Relaxed structures: P63/mmc InGaO3(10-10) on R-3m NaYS2(0001)

2 cells of InGaO3(10-10) on 6 of NaYS2(0001), with [1-210] along [1-100]; the film is strained by +3.2% and −1.3% in the plane and −1.0% along its normal. The learned potential PET-MAD placed the film on the substrate, for up to three pairs of terminations. DFT then relaxed up to 6 Å on each side of the interface, with the rest of the substrate held and the rest of the film rigid, and the same atoms of each slab alone.

The interface (28 Ga, 28 In, 18 Na, 84 O, 36 S and 18 Y atoms), relaxed in r2SCAN+rVV10:
212
Lattice="-5.9381 -3.4283 0 5.9381 -10.285 0 0 0 53.76" pbc="T T F"
Na 1.95 -10.302 7.049
Na -0.03 -6.873 7.049
Na -2.009 -3.445 7.049
S 1.964 -8.008 8.398
S -0.016 -4.58 8.398
S -1.995 -1.152 8.398
S 0.008 -11.421 8.459
S -1.971 -7.993 8.459
S -3.95 -4.564 8.459
Y 3.977 -9.134 9.91
Y 1.997 -5.706 9.91
Y 0.018 -2.277 9.91
Y -0.023 -9.155 9.977
Y -2.002 -5.727 9.977
Y -3.981 -2.298 9.977
S 2 -10.271 11.452
S 3.936 -6.869 11.454
S 0.021 -6.843 11.452
S -1.959 -3.414 11.452
S 1.956 -3.441 11.454
S -0.023 -0.012 11.454
Na 0 -11.428 13.229
Na -1.979 -8 13.229
Na 1.979 -8 13.229
Na -3.959 -4.571 13.229
Na 0 -4.571 13.229
Na -1.979 -1.143 13.229
S 0 -9.142 14.992
S 3.959 -9.142 14.992
S -1.979 -5.714 14.992
S 1.979 -5.714 14.992
S -3.959 -2.286 14.992
S 0 -2.286 14.992
Y 1.979 -10.285 16.507
Y 0 -6.857 16.507
Y 3.959 -6.857 16.507
Y -1.979 -3.428 16.507
Y 1.979 -3.428 16.507
Y 0 0 16.507
S 0 -11.428 18.022
S -1.979 -8 18.022
S 1.979 -8 18.022
S -3.959 -4.571 18.022
S 0 -4.571 18.022
S -1.979 -1.143 18.022
Na 0 -9.142 19.785
Na 3.959 -9.142 19.785
Na -1.979 -5.714 19.785
Na 1.979 -5.714 19.785
Na -3.959 -2.286 19.785
Na 0 -2.286 19.785
S 0.019 -13.699 21.546
S -1.996 -3.448 21.526
S -1.936 -10.252 21.606
S 1.928 -10.269 21.599
S -3.937 -6.857 21.563
S -0.015 -6.905 21.613
Y -1.951 -1.163 23.034
Y 0.003 -11.485 23.121
Y -2.026 -7.968 23.14
Y 2.05 -7.958 23.061
Y -3.988 -4.59 23.109
Y -0.002 -4.54 23.061
S 3.973 -9.147 24.491
S 1.989 -5.713 24.53
S -1.993 -5.655 24.605
S -3.92 -2.321 24.582
S -0.03 -2.296 24.569
S -0.098 -9.2 24.938
Na 2.106 -10.343 25.866
Na -0.003 -6.747 25.907
Na -1.984 -3.394 26.241
Ga -0.549 -9.425 27.504
O 0.358 -11.13 27.58
O 3.334 -9.317 27.629
O -1.417 -7.683 27.601
O 1.35 -6.175 27.678
Ga 2.405 -7.715 27.866
In 5.456 -9.563 28.497
O 3.855 -6.688 28.533
In 2.572 -4.551 28.489
O 0.948 -8.733 28.615
In -0.695 -5.837 28.636
O -1.895 -3.716 28.58
In 2.185 -10.847 28.691
O 0.688 -1.329 28.669
O 4.194 -11.194 29.403
O -2.726 -6.07 29.409
Ga -3.57 -4.268 29.414
O 0.562 -4.193 29.372
Ga -0.578 -2.542 29.401
O 1.546 -12.748 29.451
O 4.864 -8.56 30.392
Ga 0.856 -8.517 30.514
Ga 3.913 -6.868 30.466
O -0.102 -6.839 30.46
O 2.923 -5.195 30.518
O 1.835 -10.183 30.661
O 2.39 -7.678 31.329
In 0.924 -12.029 31.394
In 3.89 -10.307 31.376
O -0.601 -9.409 31.355
In -2.117 -6.819 31.377
In 0.909 -5.091 31.36
O -3.549 -4.281 31.384
O -0.582 -2.561 31.363
O 5.869 -10.317 32.303
O -1.096 -5.088 32.29
Ga -2.064 -3.418 32.314
O 1.856 -3.376 32.321
O -3.022 -1.752 32.328
Ga 0.899 -1.705 32.31
Ga -0.586 -9.415 33.246
Ga 2.383 -7.701 33.246
O 0.392 -11.091 33.278
O 3.361 -9.377 33.278
O -1.561 -7.737 33.275
O 1.408 -6.023 33.275
In 2.384 -11.129 34.216
In 5.353 -9.415 34.216
O 0.898 -8.558 34.168
O 3.868 -6.844 34.168
In -0.583 -5.986 34.213
In 2.385 -4.272 34.213
O -2.068 -3.415 34.261
O 0.901 -1.701 34.261
O 1.408 -12.881 35.154
O 4.377 -11.167 35.154
O -2.575 -5.949 35.151
Ga -3.553 -4.272 35.184
O 0.394 -4.235 35.151
Ga -0.584 -2.558 35.184
O 1.877 -10.234 36.126
Ga 0.898 -8.558 36.094
O 4.846 -8.52 36.126
O -0.077 -6.88 36.123
Ga 3.867 -6.844 36.094
O 2.892 -5.166 36.123
O -0.586 -9.415 37.017
O 2.383 -7.701 37.017
In 0.899 -11.986 37.065
In 3.868 -10.272 37.065
In -2.068 -6.843 37.061
In 0.901 -5.129 37.061
O -3.552 -4.272 37.11
O -0.583 -2.558 37.11
O 2.892 -12.024 38.002
O 5.861 -10.309 38.002
O -1.091 -5.092 37.999
Ga -2.068 -3.415 38.032
O 1.878 -3.378 37.999
Ga 0.901 -1.701 38.032
Ga -0.586 -9.415 38.942
Ga 2.383 -7.701 38.942
O 0.392 -11.091 38.974
O 3.361 -9.377 38.974
O -1.561 -7.737 38.971
O 1.408 -6.023 38.971
In 2.384 -11.129 39.913
In 5.353 -9.415 39.913
O 0.898 -8.558 39.865
O 3.868 -6.844 39.865
In -0.583 -5.986 39.909
In 2.385 -4.272 39.909
O -2.068 -3.415 39.958
O 0.901 -1.701 39.958
O -2.575 -5.949 40.848
O 0.394 -4.235 40.848
O 1.408 -12.881 40.851
O 4.377 -11.167 40.851
Ga -3.553 -4.272 40.881
Ga -0.584 -2.558 40.881
O 1.867 -10.235 41.824
Ga 0.901 -8.557 41.824
O 4.836 -8.521 41.824
O -0.066 -6.881 41.823
Ga 3.87 -6.843 41.824
O 2.903 -5.167 41.823
In 0.874 -11.943 42.766
In 3.842 -10.229 42.766
O -0.583 -9.416 42.761
O 2.386 -7.702 42.761
In -2.043 -6.885 42.762
In 0.926 -5.171 42.762
O -3.552 -4.272 42.761
O -0.583 -2.558 42.761
O 2.904 -12.029 43.616
O 5.873 -10.315 43.616
O -1.103 -5.086 43.614
Ga -2.067 -3.415 43.566
O 1.866 -3.372 43.614
Ga 0.902 -1.701 43.566
Ga -0.581 -9.412 44.733
Ga 2.388 -7.698 44.733
O 0.46 -11.222 44.801
O 3.429 -9.508 44.801
O -1.627 -7.607 44.79
O 1.342 -5.893 44.79
O 0.897 -8.544 45.425
O 3.866 -6.83 45.425
O -2.067 -3.413 45.467
O 0.902 -1.699 45.467
In 2.479 -11.288 45.612
In 5.448 -9.574 45.612
In -0.667 -5.84 45.607
In 2.302 -4.125 45.607
Ga -3.548 -4.275 46.297
Ga -0.579 -2.561 46.297
O -2.638 -5.85 46.623
O 0.331 -4.136 46.623
O -4.458 -2.701 46.631
O -1.489 -0.987 46.631

The strained slab of P63/mmc InGaO3(10-10) alone (28 Ga, 28 In and 84 O atoms), relaxed in r2SCAN+rVV10:
140
Lattice="-5.9381 -3.4283 0 5.9381 -10.285 0 0 0 33.6" pbc="T T F"
O 0.267 -11.04 7.272
O 3.371 -9.247 7.272
O -1.43 -7.788 7.271
O 1.404 -6.153 7.271
Ga -0.581 -9.414 7.553
Ga 2.387 -7.7 7.553
In 5.429 -9.541 8.244
In -0.655 -5.86 8.243
In 2.21 -10.82 8.255
In 2.565 -4.58 8.254
O 0.982 -8.693 8.372
O 3.794 -6.707 8.371
O -1.865 -3.763 8.388
O 0.701 -1.352 8.388
O 1.527 -12.712 9.068
O 4.189 -11.175 9.069
O -2.691 -6.116 9.067
Ga -3.551 -4.271 9.095
O 0.585 -4.225 9.066
Ga -0.582 -2.557 9.095
O 4.864 -8.56 10.134
O -0.09 -6.84 10.134
O 1.852 -10.201 10.3
Ga 0.881 -8.52 10.262
Ga 3.893 -6.88 10.261
O 2.921 -5.199 10.299
In 0.943 -12.024 11.074
In 3.886 -10.324 11.073
O -0.582 -9.415 11.067
O 2.387 -7.7 11.067
In -2.107 -6.804 11.071
In 0.887 -5.075 11.071
O -3.551 -4.273 11.061
O -0.582 -2.557 11.061
O 5.874 -10.311 12
O -1.102 -5.089 11.998
Ga -2.065 -3.417 12.011
O 1.859 -3.36 12.026
O -3.024 -1.754 12.028
Ga 0.9 -1.696 12.011
O 0.395 -11.091 12.987
Ga -0.584 -9.415 12.955
O 3.364 -9.377 12.987
O -1.559 -7.737 12.984
Ga 2.385 -7.7 12.955
O 1.41 -6.023 12.984
In 2.386 -11.129 13.925
In 5.355 -9.415 13.925
O 0.901 -8.557 13.878
O 3.87 -6.843 13.878
In -0.581 -5.985 13.922
In 2.388 -4.271 13.922
O -2.065 -3.414 13.971
O 0.904 -1.7 13.971
O 1.41 -12.88 14.864
O 4.379 -11.166 14.864
O -2.573 -5.949 14.86
Ga -3.55 -4.272 14.893
O 0.396 -4.234 14.86
Ga -0.581 -2.557 14.893
O 1.879 -10.234 15.835
Ga 0.901 -8.557 15.803
O 4.848 -8.519 15.835
O -0.074 -6.88 15.832
Ga 3.87 -6.843 15.803
O 2.895 -5.166 15.832
O -0.584 -9.415 16.726
O 2.385 -7.701 16.726
In 0.902 -11.986 16.774
In 3.871 -10.272 16.774
In -2.066 -6.842 16.77
In 0.903 -5.128 16.77
O -3.55 -4.271 16.819
O -0.581 -2.557 16.819
O 2.895 -12.023 17.712
O 5.864 -10.309 17.712
O -1.089 -5.091 17.709
Ga -2.066 -3.414 17.742
O 1.88 -3.377 17.709
Ga 0.903 -1.7 17.742
O 0.395 -11.091 18.683
Ga -0.584 -9.415 18.652
O 3.364 -9.377 18.683
O -1.559 -7.737 18.68
Ga 2.385 -7.7 18.652
O 1.41 -6.023 18.68
In 2.386 -11.129 19.622
In 5.355 -9.415 19.622
O 0.901 -8.557 19.574
O 3.87 -6.843 19.574
In -0.581 -5.985 19.619
In 2.388 -4.271 19.619
O -2.065 -3.414 19.667
O 0.904 -1.7 19.667
O 1.41 -12.88 20.56
O 4.379 -11.166 20.56
O -2.573 -5.949 20.557
Ga -3.55 -4.272 20.59
O 0.396 -4.234 20.557
Ga -0.581 -2.557 20.59
O 1.87 -10.235 21.534
Ga 0.903 -8.557 21.533
O 4.839 -8.521 21.534
O -0.064 -6.881 21.532
Ga 3.872 -6.843 21.533
O 2.905 -5.166 21.532
In 0.876 -11.942 22.475
In 3.845 -10.228 22.475
O -0.58 -9.415 22.471
O 2.389 -7.701 22.471
In -2.041 -6.884 22.471
In 0.928 -5.17 22.471
O -3.549 -4.272 22.47
O -0.58 -2.558 22.47
O 2.906 -12.029 23.325
O 5.875 -10.315 23.325
O -1.1 -5.085 23.323
Ga -2.065 -3.414 23.276
O 1.869 -3.371 23.323
Ga 0.904 -1.7 23.276
Ga -0.578 -9.412 24.442
Ga 2.391 -7.698 24.442
O 0.462 -11.222 24.511
O 3.431 -9.508 24.511
O -1.625 -7.607 24.499
O 1.344 -5.893 24.499
O 0.899 -8.544 25.135
O 3.868 -6.83 25.135
O -2.064 -3.412 25.177
O 0.905 -1.698 25.177
In 2.481 -11.288 25.322
In 5.45 -9.574 25.322
In -0.665 -5.839 25.317
In 2.304 -4.125 25.317
Ga -3.546 -4.274 26.007
Ga -0.577 -2.56 26.007
O -2.636 -5.849 26.332
O 0.333 -4.135 26.332
O -4.456 -2.701 26.34
O -1.487 -0.986 26.34
